Relaxed surfaces of BiNiO3 (P-1)

Miller indices refer to the conventional cell with roughly a = 5.4 Å, b = 5.7 Å, c = 7.7 Å, alpha = 88.0°, beta = 89.8°, gamma = 88.5°. A slab's termination, or an adsorbate's site, needn't be the most stable one. Unless it was free, the lattice is the bulk crystal's, which may come from another functional.

A (112) slab with CO added as an adsorbate (Bi12CNi12O37), relaxed in r2SCAN+U with the first 20 atoms held:
62
Lattice="7.7119 0 0 -0.1623 10.942 0 0 0 22.4676" pbc="T T F"
O 3.8 0.676 6.22
O 7.492 4.321 6.289
O 0.535 9.878 6.39
O 4.123 5.96 6.553
O 6.205 7.603 6.621
Bi 2.106 5.268 7.117
Ni 4.265 2.327 7.213
Ni 0.346 2.661 7.201
Bi 6.105 5.563 7.21
Bi 2.358 10.401 7.219
O 2.38 3.108 7.284
Ni 0.297 8.066 7.296
O 6.249 1.885 7.409
Ni 4.29 7.823 7.371
O 2.308 8.205 7.439
Bi 6.187 10.632 7.408
O 4.242 9.711 8.186
O 0.081 6.247 8.325
O 1.299 0.804 8.352
O 5.071 4.067 8.359
O 7.416 9.012 8.926
O 3.97 1.516 9.03
O 5.007 6.844 9
O 0.34 3.334 9.063
O 2.454 5.05 9.236
O 6.386 0.278 9.582
Bi 2.267 2.618 9.639
Bi 6.035 2.479 9.754
Ni 0.511 5.175 9.978
Ni 4.369 5.166 9.991
Ni 0.428 10.652 9.978
Ni 4.275 10.651 9.985
Bi 6.472 7.735 10.333
Bi 2.697 7.87 10.25
O 2.335 10.07 10.389
O 6.283 5.302 10.738
O 0.686 7.014 10.911
O 4.772 8.849 10.948
O 3.724 3.49 11.019
O 1.328 1.341 11.062
O 0.946 4.116 11.625
O 3.672 6.29 11.614
O 7.465 9.564 11.641
O 4.438 0.624 11.802
O 6.433 2.146 12.33
O 2.488 8.467 12.546
Bi 2.332 10.664 12.533
Ni 0.685 2.314 12.66
Bi 2.62 4.808 12.749
O 6.349 7.25 12.683
Bi 6.198 10.905 12.717
Ni 4.406 2.484 12.755
Ni 0.665 7.712 12.759
Ni 4.47 8.041 12.759
Bi 6.619 5.098 12.85
O 2.44 2.809 13.418
O 4.59 4.421 13.463
O 0.399 0.55 13.627
O 1.212 6.041 13.661
O 4.961 9.681 13.759
C 4.534 1.908 14.744
O 4.423 1.892 15.863

A (112) slab with CO added as an adsorbate (Bi12CNi12O37), relaxed in r2SCAN+U with the first 20 atoms held:
62
Lattice="7.7119 0 0 -0.1623 10.942 0 0 0 22.4676" pbc="T T F"
O 3.8 0.676 6.22
O 7.492 4.321 6.289
O 0.535 9.878 6.39
O 4.123 5.96 6.553
O 6.205 7.603 6.621
Bi 2.106 5.268 7.117
Ni 4.265 2.327 7.213
Ni 0.346 2.661 7.201
Bi 6.105 5.563 7.21
Bi 2.358 10.401 7.219
O 2.38 3.108 7.284
Ni 0.297 8.066 7.296
O 6.249 1.885 7.409
Ni 4.29 7.823 7.371
O 2.308 8.205 7.439
Bi 6.187 10.632 7.408
O 4.242 9.711 8.186
O 0.081 6.247 8.325
O 1.299 0.804 8.352
O 5.071 4.067 8.359
O 7.422 9.01 8.924
O 3.969 1.512 9.028
O 5.01 6.85 8.997
O 0.338 3.342 9.057
O 2.449 5.067 9.231
O 6.385 0.275 9.565
Bi 2.247 2.591 9.644
Bi 6.041 2.478 9.723
Ni 0.516 5.176 9.986
Ni 4.365 5.178 9.976
Ni 4.276 10.648 9.984
Ni 0.421 10.653 9.987
Bi 6.475 7.744 10.339
Bi 2.692 7.877 10.253
O 2.33 10.084 10.399
O 6.285 5.303 10.728
O 0.686 7.007 10.919
O 4.764 8.847 10.947
O 3.717 3.513 10.969
O 1.287 1.354 11.092
O 3.671 6.289 11.612
O 7.441 9.551 11.615
O 0.944 4.107 11.661
O 4.451 0.623 11.791
O 6.409 2.096 12.448
O 2.482 8.469 12.548
Ni 4.457 2.518 12.582
Bi 2.347 10.675 12.553
Bi 2.648 4.783 12.748
O 6.356 7.261 12.683
Bi 6.193 10.87 12.731
Ni 0.693 2.314 12.787
Bi 6.629 5.109 12.84
Ni 0.686 7.685 12.771
Ni 4.459 8.025 12.754
O 2.597 2.729 13.34
O 4.633 4.391 13.409
O 0.429 0.437 13.635
O 1.272 6.026 13.69
O 4.932 9.662 13.757
C 0.393 2.888 14.793
O 0.459 2.812 15.915

A (112) slab with CO added as an adsorbate (Bi12CNi12O37), relaxed in r2SCAN+U with the first 20 atoms held:
62
Lattice="7.7119 0 0 -0.1623 10.942 0 0 0 22.4676" pbc="T T F"
O 3.8 0.676 6.22
O 7.492 4.321 6.289
O 0.535 9.878 6.39
O 4.123 5.96 6.553
O 6.205 7.603 6.621
Bi 2.106 5.268 7.117
Ni 4.265 2.327 7.213
Ni 0.346 2.661 7.201
Bi 6.105 5.563 7.21
Bi 2.358 10.401 7.219
O 2.38 3.108 7.284
Ni 0.297 8.066 7.296
O 6.249 1.885 7.409
Ni 4.29 7.823 7.371
O 2.308 8.205 7.439
Bi 6.187 10.632 7.408
O 4.242 9.711 8.186
O 0.081 6.247 8.325
O 1.299 0.804 8.352
O 5.071 4.067 8.359
O 7.43 8.999 8.938
O 3.972 1.511 9.024
O 5.018 6.842 8.999
O 0.334 3.346 9.051
O 2.444 5.058 9.231
O 6.386 0.273 9.562
Bi 2.254 2.607 9.623
Bi 6.034 2.484 9.717
Ni 0.508 5.179 9.991
Ni 4.357 5.177 9.983
Ni 0.42 10.649 9.98
Ni 4.281 10.642 9.984
Bi 2.657 7.868 10.282
Bi 6.471 7.736 10.354
O 2.333 10.09 10.394
O 6.277 5.278 10.732
O 4.76 8.846 10.941
O 3.713 3.502 10.969
O 0.668 7.009 10.987
O 1.297 1.346 11.052
O 0.934 4.103 11.643
O 3.646 6.281 11.609
O 7.436 9.565 11.632
O 4.467 0.636 11.799
O 6.408 2.154 12.505
O 2.494 8.484 12.529
Bi 2.347 10.684 12.532
Ni 4.424 2.531 12.601
Ni 0.706 2.298 12.681
O 6.292 7.232 12.662
Ni 4.453 8.038 12.747
Bi 6.2 10.905 12.745
Bi 2.614 4.794 12.763
Bi 6.61 5.085 12.843
Ni 0.622 7.777 12.867
O 2.515 2.752 13.353
O 4.599 4.39 13.417
O 0.449 0.497 13.615
O 1.251 6.021 13.709
O 4.988 9.656 13.778
C 0.408 8.464 14.745
O 0.335 8.642 15.852

A (112) slab with CO added as an adsorbate (Bi12CNi12O37), relaxed in r2SCAN+U with the first 20 atoms held:
62
Lattice="7.7119 0 0 -0.1623 10.942 0 0 0 22.4676" pbc="T T F"
O 3.8 0.676 6.22
O 7.492 4.321 6.289
O 0.535 9.878 6.39
O 4.123 5.96 6.553
O 6.205 7.603 6.621
Bi 2.106 5.268 7.117
Ni 4.265 2.327 7.213
Ni 0.346 2.661 7.201
Bi 6.105 5.563 7.21
Bi 2.358 10.401 7.219
O 2.38 3.108 7.284
Ni 0.297 8.066 7.296
O 6.249 1.885 7.409
Ni 4.29 7.823 7.371
O 2.308 8.205 7.439
Bi 6.187 10.632 7.408
O 4.242 9.711 8.186
O 0.081 6.247 8.325
O 1.299 0.804 8.352
O 5.071 4.067 8.359
O 7.411 9.009 8.928
O 3.973 1.518 9.024
O 5.01 6.858 9.013
O 0.331 3.349 9.052
O 2.445 5.049 9.232
O 6.385 0.277 9.561
Bi 2.255 2.611 9.617
Bi 6.037 2.485 9.718
Ni 0.501 5.185 9.986
Ni 4.359 5.181 9.987
Ni 0.421 10.654 9.982
Ni 4.283 10.651 9.99
Bi 2.697 7.891 10.276
Bi 6.456 7.767 10.37
O 2.338 10.103 10.404
O 6.27 5.285 10.748
O 0.672 7.013 10.913
O 1.295 1.361 11.044
O 3.708 3.511 10.978
O 4.741 8.838 11.012
O 3.648 6.285 11.61
O 7.421 9.566 11.616
O 0.92 4.121 11.658
O 4.494 0.659 11.782
O 2.447 8.494 12.539
O 6.417 2.168 12.551
Ni 4.438 2.54 12.607
Bi 2.367 10.687 12.552
Ni 0.715 2.3 12.682
O 6.376 7.244 12.69
Bi 6.204 10.911 12.748
Bi 2.624 4.791 12.751
Ni 0.668 7.691 12.767
Bi 6.624 5.079 12.852
Ni 4.438 7.981 12.871
O 2.522 2.755 13.351
O 4.602 4.405 13.435
O 0.481 0.484 13.577
O 1.281 6.053 13.704
O 4.952 9.721 13.795
C 4.113 7.301 14.744
O 3.998 7.143 15.851
